Relaxed surfaces of LiLaSe2 (R-3m)

Miller indices refer to the conventional cell with roughly a = 4.3 Å, c = 19.5 Å. A slab's termination, or an adsorbate's site, needn't be the most stable one. Unless it was free, the lattice is the bulk crystal's, which may come from another functional.

A (0001) slab (4 La, 4 Li and 8 Se atoms), relaxed in r2SCAN with the first 6 atoms held:
16
Lattice="4.3043 0 0 0 7.4553 0 0 0 28.669" pbc="T T F"
Se 0 0 12.767
Se 2.152 3.728 12.767
Li 0 2.485 14.334
Li 2.152 6.213 14.334
Se 2.152 1.243 15.902
Se 0 4.97 15.902
Li 0 0.078 8.498
Se 2.152 6.292 9.32
Se 0 2.429 9.43
La 0 4.935 11.023
La 2.152 1.265 11.129
La 0 7.433 17.54
La 2.152 3.762 17.646
Se 2.152 6.269 19.239
Se 0 2.405 19.349
Li 2.152 1.164 20.171

A (0001) slab (2 La, 2 Li and 4 Se atoms), relaxed in r2SCAN with the first 4 atoms held:
8
Lattice="4.3043 0 0 -2.1522 3.7277 0 0 0 27.1015" pbc="T T F"
La 2.152 1.243 11.077
Se 0 0 12.767
Li 0 2.485 14.334
Se 2.152 1.243 15.902
Li 0 0 8.453
Se 0 2.485 9.105
La 0 0 17.735
Se 0 2.485 19.241

A (10-17) slab (14 La, 14 Li and 28 Se atoms), relaxed in r2SCAN:
56
Lattice="8.6087 0 0 -2.1522 10.867 0 0 0 31.2825" pbc="T T F"
Se -0.097 8.8 8.303
Se 4.423 8.792 8.332
Li 6.456 10.311 8.275
La 2.157 6.908 8.932
La 6.481 6.754 9.131
Se 0.093 4.904 9.514
Se 4.242 4.905 9.496
Li 6.086 3.152 10.319
Li 2.2 3.396 10.266
Se -0.006 1.013 10.422
Se 4.329 1.11 10.627
La 0.04 9.94 11.068
La 4.293 9.905 11.111
Se 2.148 7.866 11.688
Se 6.491 7.908 11.795
Li 0.131 5.888 12.079
Li 4.215 5.872 12.181
Se 2.164 4.018 12.848
Se 6.431 4.007 12.787
La -0.006 2.003 13.332
La 4.304 1.956 13.483
Se -0.032 10.839 13.956
Se 4.339 10.842 13.993
Li 6.533 8.96 14.441
Li 2.077 8.898 14.571
Se 4.271 7.001 14.996
Se 0.029 7.044 15.109
La 6.46 5.036 15.593
La 2.149 4.983 15.69
Se -0.029 2.974 16.173
Se 4.338 3.017 16.286
Li 6.532 1.12 16.712
Li 2.076 1.058 16.841
Se 2.118 10.043 17.29
Se 6.489 10.046 17.326
La 4.305 8.062 17.799
La 0.006 8.015 17.951
Se 6.445 6.001 18.434
Se 2.178 6.012 18.496
Li 4.393 4.146 19.101
Li -0.131 4.13 19.204
Se 2.117 2.11 19.488
Se 6.461 2.152 19.594
La 4.316 0.113 20.171
La 8.569 0.078 20.214
Se 4.279 8.908 20.655
Se 0.006 9.005 20.861
Li 6.409 6.622 21.017
Li 2.523 6.866 20.963
Se -0.093 5.114 21.768
Se 4.367 5.113 21.786
La 2.128 3.264 22.152
La 6.451 3.11 22.35
Se 0.097 1.218 22.98
Se 4.186 1.226 22.95
Li 0.001 10.575 23.008

A (10-14) slab (5 La, 5 Li and 10 Se atoms), relaxed in r2SCAN:
20
Lattice="4.3043 0 0 0 8.194 0 0 0 27.5686" pbc="T T F"
Se 0 3.889 7.799
Se 0 7.97 7.834
La 2.152 1.795 7.893
Li 2.152 6.219 8.129
Li 0 8.162 10.591
Se 2.152 1.975 10.807
La 0 4.091 10.774
Se 2.152 6.197 10.785
Se 0 0.267 13.792
Li 2.152 2.261 13.784
Se 0 4.256 13.777
La 2.152 6.358 13.784
La 0 0.431 16.794
Se 2.152 2.547 16.762
Se 2.152 6.519 16.783
Li 0 4.554 16.978
Li 2.152 6.498 19.439
La 2.152 2.727 19.675
Se 0 4.746 19.735
Se 0 0.633 19.77
